Relaxed point defects in SmBi2O4Br (P4/mmm)

Each is one defect in a periodic cell, named by the atoms that it adds and removes. Nearby atoms may have rearranged, and its site needn't be the most stable one. Unless it was free, the lattice is the bulk crystal's, which may come from another functional.

P in place of one O atom (Bi16Br8O31PSm8, charge -1), loosely relaxed in r2SCAN:
64
Lattice="-7.8388 -7.8388 0 7.8388 -7.8388 0 0 -7.8388 9.3041" pbc="T T T"
O -3.819 -5.887 1.33
O 3.817 -5.886 1.331
O -2.089 -11.72 1.439
O 2.093 -11.719 1.439
O -3.918 -9.802 1.423
O 0.004 -9.821 1.398
O 3.921 -9.797 1.421
O -5.768 -7.895 1.444
O -1.939 -7.858 1.409
O 1.938 -7.857 1.41
O 5.77 -7.892 1.447
O 0.001 -5.882 1.388
O -1.943 -3.913 1.408
O 1.941 -3.911 1.41
O 0.001 -1.949 1.409
P 0.005 -13.666 1.708
Bi -5.871 -9.785 2.506
Bi -1.964 -9.833 2.502
Bi 1.969 -9.83 2.501
Bi 5.873 -9.784 2.506
Bi -1.927 -5.886 2.476
Bi 1.928 -5.886 2.477
Bi -2.225 -13.732 2.678
Bi 2.232 -13.728 2.679
Br -3.982 -11.707 4.728
Br 3.984 -11.703 4.726
Br -3.85 -7.909 4.726
Br 3.851 -7.904 4.731
Br -0.004 -7.816 4.668
Br -0.002 -3.943 4.665
Br -0.012 -15.728 4.779
Br -0.012 -11.685 4.81
Bi -1.969 -17.62 6.735
Bi 1.966 -17.619 6.736
Bi -1.958 -9.808 6.746
Bi 1.957 -9.81 6.746
Bi -5.89 -13.72 6.76
Bi -1.965 -13.718 6.762
Bi 1.959 -13.717 6.762
Bi 5.892 -13.719 6.765
O 0.004 -21.555 7.833
O -1.946 -19.579 7.848
O 1.95 -19.576 7.843
O -3.924 -17.639 7.845
O -0.003 -17.591 7.814
O 3.917 -17.637 7.844
O -1.965 -15.669 7.848
O 1.963 -15.667 7.847
O -3.937 -13.718 7.835
O 3.931 -13.717 7.831
O -1.957 -11.767 7.846
O 1.957 -11.769 7.847
O -0.002 -9.827 7.839
O -5.892 -15.69 7.854
O 5.897 -15.687 7.861
O -0.003 -13.72 7.852
Sm 0.002 -19.529 9.222
Sm -3.921 -15.691 9.278
Sm -0.001 -15.689 9.27
Sm 3.92 -15.69 9.277
Sm -3.917 -11.751 9.273
Sm 3.917 -11.752 9.275
Sm -0.001 -11.749 9.272
Sm 0.004 -7.889 9.26

P in place of one O atom (Bi16Br8O31PSm8, charge +1), loosely relaxed in r2SCAN:
64
Lattice="-7.8388 -7.8388 0 7.8388 -7.8388 0 0 -7.8388 9.3041" pbc="T T T"
Sm -3.908 -11.768 0.015
Sm -3.989 -7.815 0.036
O 5.89 -7.8 1.28
O -0.031 -2.002 1.299
O 3.946 -9.736 1.423
O -6.172 -7.826 1.392
O 1.94 -7.805 1.363
O -0.008 -5.88 1.399
O 3.889 -5.899 1.437
O -1.979 -3.922 1.433
O 1.933 -3.941 1.425
O -1.872 -11.893 1.469
O 1.996 -11.56 1.526
O -3.993 -9.78 1.461
O -0.03 -9.778 1.457
O -1.985 -7.849 1.463
O -3.875 -5.872 1.488
P 0.759 -14.273 1.735
Bi -5.983 -9.871 2.517
Bi -1.969 -9.812 2.532
Bi 5.891 -9.778 2.457
Bi 1.946 -9.628 2.547
Bi -1.875 -5.893 2.535
Bi 1.964 -5.867 2.522
Bi -2.003 -13.839 2.58
Bi 2.5 -13.125 2.993
Br 3.841 -15.688 4.588
Br -7.787 -11.769 4.64
Br -3.963 -11.763 4.627
Br 0.026 -11.762 4.621
Br -0.063 -7.849 4.64
Br -3.939 -15.594 4.668
Br -0.071 -15.791 4.847
Br 4.244 -11.379 4.879
Bi 5.842 -13.667 6.733
Bi -2.065 -9.887 6.659
Bi 2.01 -9.841 6.741
Bi -1.962 -17.596 6.835
Bi 1.918 -17.641 6.769
Bi -2.014 -13.752 6.78
Bi -5.91 -13.723 6.79
Bi 1.935 -13.726 6.772
O 5.788 -15.735 7.682
O -0.057 -9.9 7.691
O 3.877 -17.667 7.843
O -5.914 -15.725 7.837
O 1.946 -15.659 7.833
O -0.014 -13.728 7.825
O -0.087 -21.579 7.852
O -1.94 -19.575 7.909
O 1.93 -19.618 7.882
O -3.936 -17.618 7.923
O 0.027 -17.647 7.944
O -3.981 -13.726 7.899
O 3.924 -13.691 7.859
O -2.013 -11.788 7.857
O 1.975 -11.764 7.878
O -2.021 -15.627 7.963
Sm -0.138 -8.015 8.969
Sm 3.901 -15.671 9.239
Sm -0.027 -11.793 9.243
Sm 0.028 -19.581 9.285
Sm 3.9 -19.579 9.29
Sm -0.027 -15.673 9.299

P in place of one O atom (Bi16Br8O31PSm8, charge +3), loosely relaxed in r2SCAN:
64
Lattice="-7.8388 -7.8388 0 7.8388 -7.8388 0 0 -7.8388 9.3041" pbc="T T T"
Sm 3.845 -11.797 0.034
Sm -3.994 -7.801 0.036
O 1.647 -12.428 1.07
O -6.189 -7.208 1.107
O -1.933 -11.788 1.331
O 5.901 -7.817 1.334
O 0.093 -9.833 1.37
O -1.95 -7.853 1.447
O 0.036 -5.88 1.388
O 3.909 -5.879 1.437
O -1.952 -3.907 1.447
O 0.087 -1.93 1.375
O 3.795 -9.868 1.457
O -4.037 -9.733 1.456
O 1.954 -7.786 1.453
O 1.953 -3.968 1.453
P 1.031 -13.726 1.753
O -3.854 -5.879 1.82
Bi -2.012 -13.718 2.493
Bi -1.945 -9.817 2.476
Bi 5.889 -9.786 2.479
Bi -5.935 -10.016 2.593
Bi 1.904 -9.575 2.596
Bi -1.771 -5.88 2.585
Bi 1.995 -5.877 2.568
Bi 2.748 -13.716 3.612
Br 0.089 -15.638 4.613
Br -3.941 -11.837 4.566
Br 0.082 -11.802 4.612
Br -7.809 -11.683 4.593
Br 4.056 -11.375 4.627
Br -3.767 -8.229 4.623
Br 0.034 -7.913 4.592
Br 3.901 -7.762 4.568
Bi 1.947 -17.609 6.744
Bi -2.054 -17.516 6.73
Bi 5.817 -13.718 6.741
Bi -2.053 -9.919 6.734
Bi 1.946 -9.823 6.746
Bi -5.935 -13.719 6.816
Bi -2.03 -13.718 6.795
Bi 1.905 -13.716 6.856
O -2.044 -19.53 7.722
O 5.797 -15.742 7.723
O 1.897 -19.536 7.8
O -0.067 -17.543 7.772
O -5.943 -15.735 7.808
O -0.042 -13.718 7.845
O -0.065 -9.892 7.778
O -0.115 -21.558 7.923
O 3.886 -17.694 7.896
O -3.953 -17.578 7.897
O 1.958 -15.671 7.898
O -2.047 -15.608 7.933
O -4.034 -13.718 7.941
O 3.944 -13.718 7.886
O -2.047 -11.831 7.933
O 1.958 -11.764 7.9
Sm -0.124 -19.44 9.053
Sm -0.125 -7.999 9.06
Sm -0.03 -15.656 9.279
Sm 3.905 -15.7 9.268
Sm -0.03 -11.781 9.282
Sm 3.907 -11.736 9.268

P in place of one O atom (Bi16Br8O31PSm8, atomic moments summing to 0.6 μB), loosely relaxed in r2SCAN:
64
Lattice="-7.8388 -7.8388 0 7.8388 -7.8388 0 0 -7.8388 9.3041" pbc="T T T"
O -3.798 -5.882 1.341
O 3.799 -5.881 1.341
O -3.919 -9.801 1.419
O 0.003 -9.833 1.386
O 3.921 -9.798 1.418
O -1.934 -7.858 1.414
O 1.933 -7.858 1.415
O 0.001 -5.88 1.373
O -1.935 -3.905 1.414
O 1.933 -3.904 1.415
O 0.002 -1.931 1.389
O -2.027 -11.771 1.469
O 2.029 -11.772 1.472
O -5.814 -7.828 1.474
O 5.815 -7.828 1.472
P 0.004 -13.706 1.785
Bi -5.882 -9.78 2.506
Bi -1.953 -9.824 2.504
Bi 1.957 -9.823 2.504
Bi 5.885 -9.78 2.505
Bi -1.9 -5.882 2.486
Bi 1.903 -5.881 2.485
Bi -2.311 -13.724 2.72
Bi 2.32 -13.723 2.723
Br -0.005 -15.724 4.742
Br -3.995 -11.701 4.724
Br -0.009 -11.708 4.749
Br 3.999 -11.697 4.72
Br -3.843 -7.91 4.723
Br 3.846 -7.905 4.723
Br 0.001 -7.829 4.655
Br -0.001 -3.931 4.654
Bi -1.978 -17.613 6.732
Bi 1.974 -17.613 6.732
Bi -1.975 -9.821 6.735
Bi 1.971 -9.821 6.734
Bi -5.881 -13.72 6.76
Bi -1.965 -13.718 6.765
Bi 1.958 -13.717 6.764
Bi 5.879 -13.719 6.762
O 0.001 -21.557 7.844
O -1.952 -19.577 7.848
O 1.954 -19.575 7.846
O -3.924 -17.638 7.846
O -0.003 -17.605 7.813
O 3.917 -17.638 7.846
O -3.939 -13.718 7.843
O -0.003 -13.719 7.844
O 3.934 -13.718 7.839
O -0.002 -9.827 7.82
O -5.886 -15.698 7.85
O -1.97 -15.669 7.852
O 1.968 -15.667 7.851
O 5.888 -15.697 7.852
O -1.967 -11.768 7.852
O 1.966 -11.769 7.851
Sm 0 -19.52 9.167
Sm 0.001 -7.914 9.18
Sm -3.918 -15.688 9.28
Sm -0.001 -15.691 9.265
Sm 3.916 -15.687 9.279
Sm -3.918 -11.751 9.28
Sm 3.917 -11.751 9.279
Sm -0.001 -11.747 9.265

P in place of one O atom (Bi16Br8O31PSm8, charge +2, atomic moments summing to 0.6 μB), loosely relaxed in r2SCAN:
64
Lattice="-7.8388 -7.8388 0 7.8388 -7.8388 0 0 -7.8388 9.3041" pbc="T T T"
Sm -3.951 -7.819 0.007
O 5.868 -7.771 1.302
O -0.008 -1.987 1.334
O -1.901 -11.89 1.447
O -3.996 -9.785 1.442
O 3.92 -9.76 1.41
O -6.136 -7.784 1.385
O 1.93 -7.814 1.375
O -0.021 -5.881 1.387
O 3.836 -5.891 1.438
O 1.926 -3.963 1.429
O -1.98 -3.916 1.425
O 1.962 -11.646 1.47
O -0.035 -9.775 1.452
O -1.982 -7.852 1.457
O -3.879 -5.874 1.453
P 0.775 -14.487 2.071
Bi -5.944 -9.95 2.532
Bi -1.976 -9.798 2.529
Bi 5.878 -9.785 2.451
Bi 1.933 -9.659 2.518
Bi -1.876 -5.895 2.522
Bi 1.899 -5.895 2.54
Bi -2.181 -13.786 2.563
Bi 2.624 -13.041 3.018
Br -3.948 -15.59 4.616
Br 3.863 -15.641 4.577
Br -7.784 -11.762 4.604
Br -3.969 -11.781 4.572
Br 0.052 -11.814 4.569
Br -0.051 -7.861 4.616
Br -0.065 -15.778 4.821
Br 4.271 -11.385 4.948
Bi -2.047 -9.868 6.653
Bi 1.997 -9.826 6.742
Bi -1.957 -17.585 6.821
Bi 1.925 -17.633 6.751
Bi -5.923 -13.727 6.813
Bi -1.998 -13.739 6.764
Bi 1.941 -13.718 6.762
Bi 5.867 -13.668 6.786
O 5.803 -15.74 7.706
O -0.062 -9.887 7.71
O 3.885 -17.661 7.824
O 1.953 -15.652 7.826
O -0.001 -13.715 7.814
O -2.007 -11.788 7.836
O -1.936 -19.55 7.902
O 1.927 -19.607 7.869
O -3.926 -17.607 7.9
O 0.041 -17.63 7.932
O -5.921 -15.728 7.867
O -3.986 -13.725 7.867
O 3.94 -13.692 7.865
O 1.972 -11.751 7.874
O -0.061 -21.575 7.999
O -2.009 -15.606 7.951
Sm -0.143 -8.028 9.016
Sm 3.893 -15.686 9.227
Sm -0.034 -11.781 9.236
Sm 0.01 -19.521 9.275
Sm -0.024 -15.664 9.275
Sm -3.928 -11.739 9.253
Sm 3.923 -11.748 9.283
